Relaxed crystal structures

K2S (P63/mmc), relaxed in HSEsol:
{"group": "P6_3/mmc", "cell": {"a": 5.209, "c": 7.054}, "sites": [["K", "2a", 0, 0, 0], ["K", "2c", "1/3", "2/3", 0.25], ["S", "2d", "1/3", "2/3", 0.75]]}

LaHS (P63/mmc), relaxed in HSEsol:
{"group": "P6_3/mmc", "cell": {"a": 4.01, "c": 7.518}, "sites": [["S", "2a", 0, 0, 0], ["La", "2c", "1/3", "2/3", 0.25], ["H", "2d", "1/3", "2/3", 0.75]]}

LaHSe (P63/mmc), relaxed in HSEsol:
{"group": "P6_3/mmc", "cell": {"a": 4.075, "c": 7.94}, "sites": [["Se", "2a", 0, 0, 0], ["La", "2c", "1/3", "2/3", 0.25], ["H", "2d", "1/3", "2/3", 0.75]]}

YHSe (P63/mmc), relaxed in HSEsol:
{"group": "P6_3/mmc", "cell": {"a": 3.802, "c": 7.72}, "sites": [["Se", "2a", 0, 0, 0], ["Y", "2c", "1/3", "2/3", 0.25], ["H", "2d", "1/3", "2/3", 0.75]]}

LaHTe (P63/mmc), relaxed in HSEsol:
{"group": "P6_3/mmc", "cell": {"a": 4.193, "c": 8.686}, "sites": [["Te", "2a", 0, 0, 0], ["La", "2c", "1/3", "2/3", 0.25], ["H", "2d", "1/3", "2/3", 0.75]]}

LaSeI (P63/mmc), relaxed in HSEsol:
{"group": "P6_3/mmc", "cell": {"a": 5.315, "c": 6.991}, "sites": [["I", "2a", 0, 0, 0], ["La", "2c", "1/3", "2/3", 0.25], ["Se", "2d", "1/3", "2/3", 0.75]]}

ScHS (P63/mmc), relaxed in HSEsol:
{"group": "P6_3/mmc", "cell": {"a": 3.458, "c": 7.037}, "sites": [["S", "2a", 0, 0, 0], ["Sc", "2c", "1/3", "2/3", 0.25], ["H", "2d", "1/3", "2/3", 0.75]]}

LaSeCl (P63/mmc), relaxed in HSEsol:
{"group": "P6_3/mmc", "cell": {"a": 5.153, "c": 6.318}, "sites": [["Cl", "2a", 0, 0, 0], ["La", "2c", "1/3", "2/3", 0.25], ["Se", "2d", "1/3", "2/3", 0.75]]}

ThNH (P63/mmc), relaxed in HSEsol:
{"group": "P6_3/mmc", "cell": {"a": 3.695, "c": 6.14}, "sites": [["N", "2a", 0, 0, 0], ["Th", "2c", "1/3", "2/3", 0.25], ["H", "2d", "1/3", "2/3", 0.75]]}

LuHSe (P63/mmc), relaxed in HSEsol:
{"group": "P6_3/mmc", "cell": {"a": 3.713, "c": 7.654}, "sites": [["Se", "2a", 0, 0, 0], ["Lu", "2c", "1/3", "2/3", 0.25], ["H", "2d", "1/3", "2/3", 0.75]]}

YHS (P63/mmc), relaxed in HSEsol:
{"group": "P6_3/mmc", "cell": {"a": 3.723, "c": 7.312}, "sites": [["S", "2a", 0, 0, 0], ["Y", "2c", "1/3", "2/3", 0.25], ["H", "2d", "1/3", "2/3", 0.75]]}

ScHS (P-6m2), relaxed in HSEsol:
{"group": "P-6m2", "cell": {"a": 3.462, "c": 3.473}, "sites": [["S", "1a", 0, 0, 0], ["Sc", "1d", "1/3", "2/3", 0.5], ["H", "1f", "2/3", "1/3", 0.5]]}

ScHS (P4/nmm), relaxed in HSEsol:
{"group": "P4/nmm", "origin": 1, "cell": {"a": 3.444, "c": 6.252}, "sites": [["H", "2a", 0, 0, 0], ["Sc", "2c", 0, 0.5, 0.2094], ["S", "2c", 0, 0.5, 0.6506]]}
